Relaxed structures from a DFT study of the reaction SiHCl(g) → SiHCl* (addition to dangling bonds; the Si atom bridges the two sites) at an atom of a step's edge and a top atom bonded to it (bare Si and bare C) on otherwise H-covered 4H-SiC(000-1) with bilayer steps

They can include metastable forms and reference structures, such as a clean host or a free molecule. Learned potentials proposed many of the starting structures, and made any amorphous part.

A slab (C80ClH71Si81), relaxed in r2SCAN+rVV10 with the first 96 atoms held:
233
Lattice="12.2996 0 0 0 21.3035 0 0 0 22.5" pbc="T T F"
H 0 0 6
H 3.075 0 6
H 6.15 0 6
H 9.225 0 6
H 1.537 2.663 6
H 4.612 2.663 6
H 7.687 2.663 6
H 10.762 2.663 6
H 0 5.326 6
H 3.075 5.326 6
H 6.15 5.326 6
H 9.225 5.326 6
H 1.537 7.989 6
H 4.612 7.989 6
H 7.687 7.989 6
H 10.762 7.989 6
H 0 10.652 6
H 3.075 10.652 6
H 6.15 10.652 6
H 9.225 10.652 6
H 1.537 13.315 6
H 4.612 13.315 6
H 7.687 13.315 6
H 10.762 13.315 6
H 0 15.978 6
H 3.075 15.978 6
H 6.15 15.978 6
H 9.225 15.978 6
H 1.537 18.641 6
H 4.612 18.641 6
H 7.687 18.641 6
H 10.762 18.641 6
Si 0 0 7.49
Si 3.075 0 7.49
Si 6.15 0 7.49
Si 9.225 0 7.49
Si 1.537 2.663 7.49
Si 4.612 2.663 7.49
Si 7.687 2.663 7.49
Si 10.762 2.663 7.49
Si 0 5.326 7.49
Si 3.075 5.326 7.49
Si 6.15 5.326 7.49
Si 9.225 5.326 7.49
Si 1.537 7.989 7.49
Si 4.612 7.989 7.49
Si 7.687 7.989 7.49
Si 10.762 7.989 7.49
Si 0 10.652 7.49
Si 3.075 10.652 7.49
Si 6.15 10.652 7.49
Si 9.225 10.652 7.49
Si 1.537 13.315 7.49
Si 4.612 13.315 7.49
Si 7.687 13.315 7.49
Si 10.762 13.315 7.49
Si 0 15.978 7.49
Si 3.075 15.978 7.49
Si 6.15 15.978 7.49
Si 9.225 15.978 7.49
Si 1.537 18.641 7.49
Si 4.612 18.641 7.49
Si 7.687 18.641 7.49
Si 10.762 18.641 7.49
C 0 1.775 8.117
C 3.075 1.775 8.117
C 6.15 1.775 8.117
C 9.225 1.775 8.117
C 1.537 4.438 8.117
C 4.612 4.438 8.117
C 7.687 4.438 8.117
C 10.762 4.438 8.117
C 0 7.101 8.117
C 3.075 7.101 8.117
C 6.15 7.101 8.117
C 9.225 7.101 8.117
C 1.537 9.764 8.117
C 4.612 9.764 8.117
C 7.687 9.764 8.117
C 10.762 9.764 8.117
C 0 12.427 8.117
C 3.075 12.427 8.117
C 6.15 12.427 8.117
C 9.225 12.427 8.117
C 1.537 15.09 8.117
C 4.612 15.09 8.117
C 7.687 15.09 8.117
C 10.762 15.09 8.117
C 0 17.753 8.117
C 3.075 17.753 8.117
C 6.15 17.753 8.117
C 9.225 17.753 8.117
C 1.537 20.416 8.117
C 4.612 20.416 8.117
C 7.687 20.416 8.117
C 10.762 20.416 8.117
Si 0 1.779 10.002
Si 3.074 1.779 10.003
Si 6.15 1.779 10.003
Si 9.225 1.778 10.003
Si 1.537 4.441 9.999
Si 4.61 4.439 9.997
Si 7.688 4.438 9.998
Si 10.762 4.441 9.999
Si 0 7.104 10
Si 3.072 7.104 9.997
Si 6.148 7.088 10.001
Si 9.226 7.102 9.999
Si 1.535 9.762 9.997
Si 4.602 9.76 10.003
Si 7.696 9.761 10.002
Si 10.765 9.762 9.999
Si 0.001 12.424 9.999
Si 3.075 12.422 10.001
Si 6.149 12.423 9.999
Si 9.228 12.425 9.997
Si 1.538 15.089 10.008
Si 4.613 15.09 10.008
Si 7.688 15.09 10.008
Si 10.763 15.09 10.008
Si 0.001 17.747 10.014
Si 3.075 17.747 10.014
Si 6.15 17.747 10.014
Si 9.225 17.747 10.014
Si 1.538 20.422 9.986
Si 4.612 20.423 9.986
Si 7.687 20.423 9.986
Si 10.762 20.422 9.986
C 1.537 0.889 10.59
C 4.612 0.889 10.591
C 7.687 0.889 10.591
C 10.762 0.889 10.59
C 0 3.554 10.591
C 3.074 3.554 10.591
C 6.149 3.555 10.591
C 9.225 3.554 10.591
C 1.536 6.216 10.582
C 4.607 6.213 10.577
C 7.69 6.214 10.581
C 10.762 6.216 10.583
C -0.001 8.875 10.63
C 3.068 8.876 10.621
C 9.228 8.874 10.628
C 1.538 11.534 10.63
C 4.614 11.531 10.639
C 7.688 11.535 10.626
C 10.763 11.534 10.629
C 0.001 14.196 10.629
C 3.076 14.194 10.629
C 6.15 14.195 10.629
C 9.226 14.196 10.628
C 0 19.537 10.567
C 3.075 19.537 10.567
C 6.15 19.537 10.567
C 9.225 19.537 10.567
C 6.15 8.859 10.654
C 1.538 16.867 10.664
C 4.613 16.867 10.664
C 7.688 16.867 10.663
C 10.763 16.867 10.663
H 1.537 0.883 11.692
H 4.612 0.884 11.692
H 7.687 0.884 11.692
H 10.762 0.883 11.692
H 0 3.558 11.692
H 3.076 3.559 11.692
H 6.149 3.562 11.692
H 9.224 3.558 11.693
H 1.538 6.201 11.682
H 4.601 6.193 11.675
H 7.694 6.194 11.68
H 10.762 6.2 11.682
H 0 19.584 11.661
H 3.075 19.584 11.661
H 6.15 19.584 11.661
H 9.225 19.584 11.661
Si 0.005 8.87 12.513
Si 3.078 8.867 12.504
Si 9.233 8.871 12.507
Si 6.146 8.963 12.511
Si 1.539 11.516 12.52
Si 4.615 11.522 12.538
Si 7.696 11.537 12.513
Si 10.767 11.52 12.52
Si 0.002 14.176 12.517
Si 3.076 14.176 12.518
Si 6.151 14.178 12.518
Si 9.228 14.18 12.517
Si 1.539 16.845 12.565
Si 4.613 16.845 12.565
Si 7.689 16.846 12.565
Si 10.764 16.847 12.565
H 0.001 7.469 13.036
H 3.083 7.46 12.989
H 9.228 7.474 13.034
C 1.543 9.737 13.115
C 10.766 9.741 13.12
C 7.699 9.756 13.111
C 0.003 12.4 13.117
C 3.075 12.4 13.12
C 6.156 12.403 13.119
C 9.232 12.405 13.116
C 1.539 15.052 13.115
C 4.614 15.052 13.115
C 7.689 15.053 13.114
C 10.765 15.054 13.115
C 4.598 9.742 13.155
C 0.002 17.604 13.313
C 3.076 17.603 13.313
C 6.151 17.603 13.313
C 9.226 17.603 13.313
H 0.004 18.694 13.303
H 3.076 18.693 13.303
H 6.15 18.693 13.303
H 9.226 18.694 13.303
Cl 6.075 7.154 13.698
H 1.55 9.726 14.214
H 10.763 9.739 14.219
H 7.692 9.764 14.209
H 0.003 12.407 14.217
H 3.072 12.409 14.221
H 6.168 12.406 14.22
H 9.224 12.408 14.216
H 1.539 15.04 14.216
H 4.614 15.039 14.216
H 7.689 15.04 14.215
H 10.764 15.042 14.216
H 0.001 17.302 14.369
H 3.076 17.301 14.37
H 6.151 17.301 14.369
H 9.226 17.302 14.369
Si 4.833 9.395 15.015
H 3.606 8.497 15.187

A slab (C80ClH71Si81), relaxed in r2SCAN+rVV10 with the first 96 atoms held:
233
Lattice="12.2996 0 0 0 21.3035 0 0 0 22.5" pbc="T T F"
H 0 0 6
H 3.075 0 6
H 6.15 0 6
H 9.225 0 6
H 1.537 2.663 6
H 4.612 2.663 6
H 7.687 2.663 6
H 10.762 2.663 6
H 0 5.326 6
H 3.075 5.326 6
H 6.15 5.326 6
H 9.225 5.326 6
H 1.537 7.989 6
H 4.612 7.989 6
H 7.687 7.989 6
H 10.762 7.989 6
H 0 10.652 6
H 3.075 10.652 6
H 6.15 10.652 6
H 9.225 10.652 6
H 1.537 13.315 6
H 4.612 13.315 6
H 7.687 13.315 6
H 10.762 13.315 6
H 0 15.978 6
H 3.075 15.978 6
H 6.15 15.978 6
H 9.225 15.978 6
H 1.537 18.641 6
H 4.612 18.641 6
H 7.687 18.641 6
H 10.762 18.641 6
Si 0 0 7.49
Si 3.075 0 7.49
Si 6.15 0 7.49
Si 9.225 0 7.49
Si 1.537 2.663 7.49
Si 4.612 2.663 7.49
Si 7.687 2.663 7.49
Si 10.762 2.663 7.49
Si 0 5.326 7.49
Si 3.075 5.326 7.49
Si 6.15 5.326 7.49
Si 9.225 5.326 7.49
Si 1.537 7.989 7.49
Si 4.612 7.989 7.49
Si 7.687 7.989 7.49
Si 10.762 7.989 7.49
Si 0 10.652 7.49
Si 3.075 10.652 7.49
Si 6.15 10.652 7.49
Si 9.225 10.652 7.49
Si 1.537 13.315 7.49
Si 4.612 13.315 7.49
Si 7.687 13.315 7.49
Si 10.762 13.315 7.49
Si 0 15.978 7.49
Si 3.075 15.978 7.49
Si 6.15 15.978 7.49
Si 9.225 15.978 7.49
Si 1.537 18.641 7.49
Si 4.612 18.641 7.49
Si 7.687 18.641 7.49
Si 10.762 18.641 7.49
C 0 1.775 8.117
C 3.075 1.775 8.117
C 6.15 1.775 8.117
C 9.225 1.775 8.117
C 1.537 4.438 8.117
C 4.612 4.438 8.117
C 7.687 4.438 8.117
C 10.762 4.438 8.117
C 0 7.101 8.117
C 3.075 7.101 8.117
C 6.15 7.101 8.117
C 9.225 7.101 8.117
C 1.537 9.764 8.117
C 4.612 9.764 8.117
C 7.687 9.764 8.117
C 10.762 9.764 8.117
C 0 12.427 8.117
C 3.075 12.427 8.117
C 6.15 12.427 8.117
C 9.225 12.427 8.117
C 1.537 15.09 8.117
C 4.612 15.09 8.117
C 7.687 15.09 8.117
C 10.762 15.09 8.117
C 0 17.753 8.117
C 3.075 17.753 8.117
C 6.15 17.753 8.117
C 9.225 17.753 8.117
C 1.537 20.416 8.117
C 4.612 20.416 8.117
C 7.687 20.416 8.117
C 10.762 20.416 8.117
Si 0 1.779 10.002
Si 3.075 1.778 10.002
Si 6.15 1.778 10.002
Si 9.225 1.779 10.002
Si 1.537 4.44 9.999
Si 4.612 4.439 9.998
Si 7.687 4.44 9.998
Si 10.762 4.441 9.999
Si 0 7.103 10
Si 3.076 7.1 9.998
Si 6.149 7.1 9.999
Si 9.225 7.103 10
Si 1.534 9.764 9.998
Si 4.612 9.768 9.999
Si 7.69 9.764 9.999
Si 10.762 9.762 10
Si -0.001 12.423 9.999
Si 3.076 12.423 10.001
Si 6.149 12.423 10.001
Si 9.225 12.423 9.998
Si 1.537 15.089 10.008
Si 4.612 15.089 10.007
Si 7.687 15.089 10.008
Si 10.762 15.089 10.009
Si 0 17.746 10.015
Si 3.075 17.746 10.015
Si 6.15 17.746 10.015
Si 9.225 17.746 10.014
Si 1.537 20.422 9.986
Si 4.612 20.422 9.986
Si 7.687 20.422 9.986
Si 10.762 20.422 9.986
C 1.537 0.889 10.591
C 4.612 0.889 10.591
C 7.687 0.889 10.591
C 10.762 0.889 10.591
C 0 3.555 10.591
C 3.075 3.554 10.591
C 6.15 3.554 10.591
C 9.225 3.555 10.591
C 1.538 6.216 10.583
C 4.612 6.215 10.583
C 7.687 6.216 10.583
C 10.762 6.216 10.583
C 0 8.874 10.631
C 3.078 8.875 10.626
C 6.146 8.875 10.628
C 9.224 8.874 10.632
C 1.537 11.533 10.629
C 4.612 11.533 10.642
C 7.688 11.533 10.628
C 10.762 11.532 10.63
C 0 14.194 10.629
C 3.075 14.195 10.626
C 6.15 14.195 10.626
C 9.225 14.194 10.628
C 0 19.536 10.567
C 3.075 19.536 10.567
C 6.15 19.537 10.567
C 9.225 19.537 10.567
C 1.537 16.866 10.664
C 4.612 16.866 10.664
C 7.687 16.866 10.664
C 10.762 16.866 10.664
H 1.537 0.883 11.692
H 4.612 0.883 11.692
H 7.687 0.883 11.692
H 10.762 0.883 11.692
H 0 3.558 11.693
H 3.075 3.558 11.692
H 6.149 3.558 11.692
H 9.225 3.558 11.692
H 1.537 6.198 11.682
H 4.612 6.196 11.682
H 7.688 6.198 11.682
H 10.762 6.2 11.682
H 0 19.583 11.661
H 3.075 19.583 11.661
H 6.15 19.583 11.661
H 9.225 19.583 11.661
Si -0.001 8.866 12.512
Si 3.074 8.863 12.498
Si 6.15 8.865 12.501
Si 9.225 8.866 12.512
Si 1.538 11.519 12.518
Si 4.613 11.523 12.545
Si 7.687 11.519 12.518
Si 10.762 11.516 12.521
Si 0 14.172 12.518
Si 3.075 14.173 12.514
Si 6.15 14.173 12.513
Si 9.224 14.172 12.518
Si 1.538 16.841 12.566
Si 4.612 16.84 12.566
Si 7.687 16.841 12.565
Si 10.762 16.841 12.566
H 0.003 7.465 13.036
H 3.09 7.463 13.028
H 6.136 7.465 13.03
H 9.22 7.465 13.037
C 1.543 9.733 13.116
C 7.681 9.734 13.117
C 10.762 9.734 13.122
C 0 12.394 13.117
C 3.07 12.399 13.116
C 6.156 12.4 13.114
C 9.225 12.395 13.117
C 1.538 15.048 13.114
C 4.613 15.047 13.113
C 7.687 15.048 13.114
C 10.762 15.047 13.115
C 4.611 9.741 13.183
C 0 17.598 13.314
C 3.075 17.598 13.314
C 6.15 17.598 13.314
C 9.225 17.598 13.314
H 0 18.689 13.302
H 3.075 18.689 13.303
H 6.15 18.689 13.303
H 9.226 18.689 13.303
H 1.542 9.737 14.217
H 7.682 9.741 14.218
H 10.762 9.736 14.221
H 0.003 12.403 14.218
H 3.066 12.414 14.214
H 6.161 12.415 14.212
H 9.221 12.403 14.217
H 1.54 15.034 14.215
H 4.614 15.029 14.214
H 7.684 15.034 14.214
H 10.762 15.035 14.216
H 0 17.297 14.37
H 3.075 17.297 14.37
H 6.15 17.297 14.37
H 9.225 17.297 14.37
Si 4.598 9.249 14.973
Cl 4.668 11.073 16.077
